Relaxed surfaces of Hf2Al2O7 (Fd-3m)

Miller indices refer to the conventional cell with roughly a = 9.5 Å. A slab's termination, or an adsorbate's site, needn't be the most stable one. Unless it was free, the lattice is the bulk crystal's, which may come from another functional.

A (111) slab (8 Al, 8 Hf and 28 O atoms), relaxed in PBEsol with the first 19 atoms held:
44
Lattice="6.7551 0 0 -3.3776 5.8501 0 0 0 24.6522" pbc="T T F"
O 0.224 2.079 10.623
O 3.154 2.079 10.623
O 1.689 4.617 10.623
Al 1.689 0.975 11.13
Hf 5.066 0.975 11.13
Al 0 3.9 11.13
Al 3.378 3.9 11.13
O -1.689 3.183 11.637
O -3.154 5.721 11.637
O -0.224 5.721 11.637
O 1.689 1.233 13.016
O 0.224 3.771 13.016
O 3.154 3.771 13.016
O 5.066 0.975 13.198
Hf 0 0 13.888
Hf 3.378 0 13.888
Hf -1.689 2.925 13.888
Al 1.689 2.925 13.888
O -1.689 4.875 14.577
O 3.462 0.049 7.502
O 6.67 0.049 7.502
O 5.066 2.827 7.502
O 1.689 2.925 7.691
Al -1.689 4.875 8.347
Hf -0.005 1.947 8.386
Hf 3.383 1.947 8.386
Hf 1.689 4.881 8.386
O 1.689 0.641 9.246
O 5.066 0.975 9.221
O -0.289 4.067 9.246
O 3.667 4.067 9.246
O 0.214 2.073 14.755
O 3.164 2.073 14.755
O 1.689 4.628 14.755
O 3.644 0.154 16.301
O 6.488 0.154 16.301
O 5.066 2.617 16.301
Al 0.071 1.991 16.56
Al 3.307 1.991 16.56
Al 1.689 4.793 16.56
Hf -1.689 4.875 16.729
O 1.689 1.251 17.162
O 0.239 3.762 17.162
O 3.138 3.762 17.162

A (211) slab (24 Al, 24 Hf and 84 O atoms), relaxed in PBEsol with the first 56 atoms held:
132
Lattice="6.7551 0 0 0 16.5467 0 0 0 26.7003" pbc="T T F"
O 3.601 3.265 11.271
O 6.531 3.265 11.271
O 3.601 15.675 11.271
O 6.531 15.675 11.271
Hf 0 5.516 11.4
Hf 3.378 5.516 11.4
Al 0 13.789 11.4
Al 3.378 13.789 11.4
O 0.224 7.767 11.529
O 3.154 7.767 11.529
O 0.224 11.903 11.529
O 3.154 11.903 11.529
O 5.066 0.872 12.117
O 5.066 13.282 12.117
O 1.689 0.689 12.375
Hf 1.689 2.758 12.375
Al 5.066 2.758 12.375
O 1.689 4.826 12.375
Al 1.689 11.031 12.375
Hf 5.066 11.031 12.375
O 5.066 4.643 12.633
O 5.066 8.78 12.633
O 0.224 10.159 13.221
O 3.154 10.159 13.221
O 0.224 14.296 13.221
O 3.154 14.296 13.221
Hf 0 0 13.35
Hf 3.378 0 13.35
Al 0 8.273 13.35
Al 3.378 8.273 13.35
O 3.601 2.251 13.479
O 6.531 2.251 13.479
O 3.601 6.388 13.479
O 6.531 6.388 13.479
O 1.689 7.767 14.067
O 1.689 11.903 14.067
Hf 1.689 5.516 14.325
Al 5.066 5.516 14.325
O 5.066 11.721 14.325
Al 1.689 13.789 14.325
Hf 5.066 13.789 14.325
O 5.066 15.857 14.325
O 1.689 3.265 14.583
O 1.689 15.675 14.583
O 3.601 4.643 15.171
O 6.531 4.643 15.171
O 3.601 8.78 15.171
O 6.531 8.78 15.171
Al 0 2.758 15.3
Al 3.378 2.758 15.3
Hf 0 11.031 15.3
Hf 3.378 11.031 15.3
O 0.224 0.872 15.429
O 3.154 0.872 15.429
O 0.224 13.282 15.429
O 3.154 13.282 15.429
O 3.305 6.33 7.089
O 6.667 14.281 7.303
O 0.059 1.71 7.358
Al 3.365 8.013 7.781
Hf 6.551 16.401 7.827
O 0.164 5.423 7.929
O 3.364 9.743 7.872
Hf 4.952 5.483 8.225
O 5.253 11.742 8.325
Al 1.846 5.827 8.379
Al 5.234 13.695 8.403
O 1.507 11.782 8.453
O 1.669 15.874 8.459
O 4.839 7.553 8.624
Hf 1.46 13.806 8.677
O 3.124 4.567 8.843
O 2.005 7.608 8.804
O 5.038 15.518 8.81
O 5.221 3.432 8.859
O 3.493 13.366 8.875
Al 6.748 2.509 9.028
Hf 3.389 11.178 9.161
O 6.732 9.079 9.434
Al 3.537 2.89 9.5
Hf 6.75 11.068 9.553
O 6.556 0.835 9.661
O 3.77 1.088 9.696
O 1.719 2.346 9.749
O 6.438 13.38 9.67
Hf 1.985 0.245 10.2
O 1.585 5.75 10.257
O 5.095 5.983 10.35
Al 1.575 8.357 10.357
Hf 5.227 8.283 10.488
O 4.842 10.302 10.473
Al 5.096 16.514 10.477
O 1.895 10.092 10.592
O 1.74 14.088 10.68
O 5.118 2.459 16.02
O 5.273 6.455 16.108
Al 1.719 0.033 16.223
O 1.464 6.244 16.227
Hf 1.849 8.263 16.213
Al 4.952 8.19 16.344
O 1.717 10.564 16.35
O 4.962 10.796 16.443
Hf 5.362 16.301 16.5
O 3.06 3.166 17.031
O 5.097 14.201 16.951
O 0.393 15.459 17.005
O 3.178 15.711 17.039
Hf 3.373 5.479 17.147
Al 0.159 13.657 17.2
O 3.354 7.467 17.266
Hf 0.011 5.368 17.539
Al 3.371 14.038 17.673
O 0.116 3.18 17.825
O 1.843 13.114 17.841
O 1.66 1.028 17.891
O 5.382 8.938 17.896
O 6.502 11.98 17.858
Hf 4.838 2.741 18.024
O 1.461 8.994 18.076
O 5.047 0.672 18.242
O 4.884 4.764 18.247
Al 1.857 2.852 18.297
Al 5.224 10.72 18.321
O 1.875 4.805 18.376
Hf 1.575 11.064 18.475
O 6.741 6.803 18.828
O 3.541 11.123 18.772
Hf 3.173 0.145 18.873
Al 6.743 8.534 18.919
O 3.436 14.837 19.343
O 3.289 2.266 19.397
O 6.682 10.217 19.612

A (331) slab (20 Al, 20 Hf and 70 O atoms), relaxed in PBEsol with the first 44 atoms held:
110
Lattice="6.7551 0 0 3.3776 14.7225 0 0 0 26.3611" pbc="T T F"
Al 3.378 4.649 11.134
Al 6.755 4.649 11.134
Al 5.066 12.01 11.134
Hf 8.444 12.01 11.134
O 1.689 3.795 11.335
O 3.601 10.899 11.626
O 6.531 10.899 11.626
O 5.066 1.47 11.883
O 1.689 1.162 11.956
Hf 0 0 12.23
Hf 3.378 0 12.23
Al 1.689 7.361 12.23
Hf 5.066 7.361 12.23
O 3.154 8.575 12.174
O 6.979 8.575 12.174
O 3.154 6.148 12.286
O 6.979 6.148 12.286
O 8.444 13.56 12.504
O 5.066 13.252 12.576
O 3.601 3.823 12.834
O 6.531 3.823 12.834
O 8.444 10.928 13.124
Hf 1.689 2.712 13.326
Al 5.066 2.712 13.326
Al 3.378 10.073 13.326
Al 6.755 10.073 13.326
O 5.066 9.219 13.527
O 3.601 1.601 13.817
O 6.531 1.601 13.817
O 5.066 6.586 14.148
O 1.689 6.894 14.075
Hf 3.378 5.424 14.421
Hf 6.755 5.424 14.421
Al 5.066 12.785 14.421
Hf 8.444 12.785 14.421
O 3.601 13.999 14.365
O 6.531 13.999 14.365
O 3.601 11.572 14.478
O 6.531 11.572 14.478
O 1.689 4.262 14.695
O 5.066 3.954 14.768
O 3.154 9.247 15.026
O 6.979 9.247 15.026
O 1.689 1.629 15.316
O 1.689 5.223 7.368
O 5.066 5.254 7.56
O 5.066 2.726 8.011
Hf 3.374 4.104 8.082
Hf 6.759 4.104 8.082
O 1.689 2.794 8.158
O 5.066 13.953 8.448
O 3.416 7.871 8.503
O 6.717 7.871 8.503
O 8.444 13.685 8.619
Al 1.689 6.737 8.837
Hf 5.066 6.741 8.942
Al 3.397 14.002 9.021
Al 6.736 14.002 9.021
O 3.032 5.54 9.466
O 7.101 5.54 9.466
O 5.066 10.502 9.608
O 8.444 10.507 9.75
O 3.438 0.847 9.923
O 6.695 0.847 9.923
Al 5.066 1.988 9.858
Hf 1.689 2.142 10.023
O 3.66 3.227 10.002
O 6.472 3.227 10.002
Hf 3.366 9.326 10.13
Hf 6.767 9.326 10.13
O 8.444 7.829 10.335
O 5.066 8.149 10.453
O 3.473 13.119 10.61
O 6.66 13.119 10.61
O 5.066 5.505 10.857
Hf 5.066 8.357 15.35
Al 8.444 8.192 15.532
Al 3.345 0.792 15.599
Al 6.787 0.792 15.599
O 5.066 0.006 15.739
O 3.202 7.059 16.068
O 6.931 7.059 16.068
O 8.444 11.989 16.396
Al 5.066 3.46 16.466
O 3.625 4.701 16.51
O 6.508 4.701 16.51
O 3.603 2.338 16.686
O 6.53 2.338 16.686
Hf 1.689 3.393 16.667
O 5.066 11.911 16.663
O 5.066 9.374 17.098
O 8.444 9.408 17.143
O 3.696 14.472 17.129
O 6.437 14.472 17.129
Hf 3.359 10.821 17.289
Hf 6.774 10.821 17.289
Hf 8.444 13.654 17.544
Al 3.28 6.105 17.633
Al 6.853 6.105 17.633
Al 5.066 13.426 17.624
O 1.689 5.121 17.928
O 5.066 6.415 18.058
O 3.237 12.476 18.413
O 6.896 12.476 18.413
Hf 5.066 8.325 18.831
Al 8.444 8.639 18.794
O 3.054 7.423 18.884
O 7.079 7.423 18.884
O 3.418 9.785 19.022
O 6.714 9.785 19.022

A (110) slab (16 Al, 16 Hf and 56 O atoms), relaxed in PBEsol with the first 34 atoms held:
88
Lattice="6.7551 0 0 0 9.5532 0 0 0 28.5103" pbc="T T F"
O 3.601 1.194 12.343
O 6.531 1.194 12.343
O 0.224 8.359 12.343
O 3.154 8.359 12.343
Hf 1.689 2.388 12.566
Al 5.066 2.388 12.566
Al 1.689 7.165 12.566
Hf 5.066 7.165 12.566
O 3.601 3.582 12.79
O 6.531 3.582 12.79
O 0.224 5.971 12.79
O 3.154 5.971 12.79
Hf 0 0 14.255
Hf 3.378 0 14.255
O 1.689 1.194 14.255
O 5.066 1.51 14.255
O 1.689 3.899 14.255
Al 0 4.777 14.255
Al 3.378 4.777 14.255
O 5.066 5.654 14.255
O 1.689 8.043 14.255
O 5.066 8.359 14.255
O 3.601 3.582 15.72
O 6.531 3.582 15.72
O 0.224 5.971 15.72
O 3.154 5.971 15.72
Hf 1.689 2.388 15.944
Al 5.066 2.388 15.944
Al 1.689 7.165 15.944
Hf 5.066 7.165 15.944
O 3.601 1.194 16.168
O 6.531 1.194 16.168
O 0.224 8.359 16.168
O 3.154 8.359 16.168
O 5.066 1.316 7.395
O 1.689 8.237 7.395
O 1.689 1.237 7.555
O 5.066 8.316 7.555
Hf 0 0 7.804
Hf 3.378 0 7.804
O 0.078 3.49 8.93
O 3.3 3.49 8.93
O 3.455 6.063 8.93
O 6.677 6.063 8.93
Al 5.066 2.381 9.038
Al 1.689 7.173 9.038
Hf 1.689 2.317 9.245
Hf 5.066 7.236 9.245
O 3.722 1.144 9.489
O 6.411 1.144 9.489
O 0.344 8.409 9.489
O 3.034 8.409 9.489
Hf 0 4.777 10.54
Hf 3.378 4.777 10.54
O 5.066 3.317 10.697
O 1.689 6.236 10.697
Al 0 0 10.914
Al 3.378 0 10.914
O 1.689 0.898 10.904
O 5.066 8.655 10.904
O 1.689 3.61 10.969
O 5.066 5.944 10.969
Hf 0 4.777 17.477
Hf 3.378 4.777 17.477
Al 0 0 17.647
Al 3.378 0 17.647
O 1.689 0.819 17.657
O 5.066 3.442 17.704
O 1.689 3.512 17.683
O 5.066 6.041 17.683
O 1.689 6.111 17.704
O 5.066 8.734 17.657
O 3.67 1.27 18.995
O 6.462 1.27 18.995
O 0.293 8.283 18.995
O 3.085 8.283 18.995
Hf 1.689 2.12 19.221
Al 5.066 2.446 19.235
Al 1.689 7.107 19.235
Hf 5.066 7.434 19.221
O 3.399 3.457 19.749
O 6.734 3.457 19.749
O 0.021 6.096 19.749
O 3.356 6.096 19.749
Al 0 4.777 20.978
Al 3.378 4.777 20.978
O 1.689 4.735 21.573
O 5.066 4.818 21.573
